Relaxed surfaces of LaSnO (P4/nmm)

Miller indices refer to the conventional cell with roughly a = 4.2 Å, c = 8.0 Å. A slab's termination, or an adsorbate's site, needn't be the most stable one. Unless it was free, the lattice is the bulk crystal's, which may come from another functional.

A (101) slab (6 La, 6 O and 6 Sn atoms), relaxed in r2SCAN+rVV10:
18
Lattice="4.2345 0 0 0 9.124 0 0 0 25.017" pbc="T T F"
Sn 1.059 4.039 7.949
O 3.176 8.671 8.005
La 1.059 0.46 8.372
La 3.176 6.672 9.184
Sn 3.176 3.056 9.621
O 1.059 7.654 9.736
Sn 1.059 2.099 11.487
O 3.176 6.672 11.569
La 1.059 7.693 12.113
La 3.176 4.66 12.904
O 1.059 5.68 13.448
Sn 3.176 1.129 13.53
O 3.176 4.699 15.281
Sn 1.059 0.172 15.396
La 1.059 5.68 15.833
La 3.176 2.768 16.645
O 1.059 3.681 17.012
Sn 3.176 8.313 17.068

A (101) slab with H added as an adsorbate (1 H, 12 La, 12 O and 12 Sn atoms), relaxed in r2SCAN+rVV10 with the first 18 atoms held:
37
Lattice="8.4689 0 0 0 9.124 0 0 0 25.017" pbc="T T F"
Sn 1.059 4.039 6.699
Sn 5.293 4.039 6.699
O 3.176 8.671 6.755
O 7.41 8.671 6.755
La 1.059 0.46 7.122
La 5.293 0.46 7.122
La 3.176 6.672 7.934
La 7.41 6.672 7.934
Sn 3.176 3.056 8.371
Sn 7.41 3.056 8.371
O 1.059 7.654 8.486
O 5.293 7.654 8.486
Sn 1.059 2.099 10.237
Sn 5.293 2.099 10.237
O 3.176 6.672 10.319
O 7.41 6.672 10.319
La 1.059 7.693 10.863
La 5.293 7.693 10.863
La 7.41 4.666 11.647
La 3.176 4.666 11.664
Sn 3.176 1.161 12.247
Sn 7.41 1.186 12.249
O 1.058 5.67 12.204
O 5.293 5.67 12.204
O 7.41 4.711 14.029
Sn 1.064 0.12 14.097
Sn 5.288 0.12 14.097
O 3.176 4.753 14.056
La 1.046 5.677 14.591
La 5.306 5.677 14.591
La 3.176 2.735 15.349
La 7.41 2.742 15.353
O 1.057 3.652 15.712
O 5.294 3.652 15.712
Sn 7.41 8.316 15.798
Sn 3.176 8.302 15.92
H 3.176 0.577 17.045

A (101) slab with H added as an adsorbate (1 H, 12 La, 12 O and 12 Sn atoms), relaxed in r2SCAN+rVV10 with the first 18 atoms held:
37
Lattice="8.4689 0 0 0 9.124 0 0 0 25.017" pbc="T T F"
Sn 1.059 4.039 6.699
Sn 5.293 4.039 6.699
O 3.176 8.671 6.755
O 7.41 8.671 6.755
La 1.059 0.46 7.122
La 5.293 0.46 7.122
La 3.176 6.672 7.934
La 7.41 6.672 7.934
Sn 3.176 3.056 8.371
Sn 7.41 3.056 8.371
O 1.059 7.654 8.486
O 5.293 7.654 8.486
Sn 1.059 2.099 10.237
Sn 5.293 2.099 10.237
O 3.176 6.672 10.319
O 7.41 6.672 10.319
La 1.059 7.693 10.863
La 5.293 7.693 10.863
La 3.176 4.663 11.648
La 7.41 4.658 11.627
O 1.058 5.674 12.189
O 5.294 5.674 12.189
Sn 3.176 1.164 12.307
Sn 7.41 1.16 12.271
O 3.176 4.739 14.03
O 7.411 4.715 14.006
Sn 1.017 0.075 14.139
Sn 5.335 0.075 14.139
La 1.049 5.7 14.566
La 5.303 5.7 14.566
La 7.411 2.78 15.323
La 3.176 2.778 15.363
O 1.05 3.684 15.713
O 5.302 3.683 15.713
H 7.411 6.741 15.862
Sn 3.176 8.373 15.865
Sn 7.411 8.551 16.231

A (101) slab (12 La, 12 O and 12 Sn atoms), relaxed in r2SCAN+rVV10 with the first 18 atoms held:
36
Lattice="8.4689 0 0 0 9.124 0 0 0 25.017" pbc="T T F"
Sn 1.059 4.039 6.699
Sn 5.293 4.039 6.699
O 3.176 8.671 6.755
O 7.41 8.671 6.755
La 1.059 0.46 7.122
La 5.293 0.46 7.122
La 3.176 6.672 7.934
La 7.41 6.672 7.934
Sn 3.176 3.056 8.371
Sn 7.41 3.056 8.371
O 1.059 7.654 8.486
O 5.293 7.654 8.486
Sn 1.059 2.099 10.237
Sn 5.293 2.099 10.237
O 3.176 6.672 10.319
O 7.41 6.672 10.319
La 1.059 7.693 10.863
La 5.293 7.693 10.863
La 3.176 4.662 11.657
La 7.41 4.662 11.657
O 1.059 5.689 12.204
O 5.293 5.689 12.204
Sn 3.176 1.118 12.288
Sn 7.41 1.126 12.282
O 3.176 4.706 14.033
O 7.41 4.706 14.034
Sn 1.052 0.275 14.167
Sn 5.3 0.275 14.167
La 1.059 5.704 14.584
La 5.293 5.704 14.584
La 3.176 2.804 15.415
La 7.41 2.806 15.418
O 1.059 3.732 15.793
O 5.293 3.732 15.793
Sn 3.176 8.327 15.795
Sn 7.41 8.321 15.808
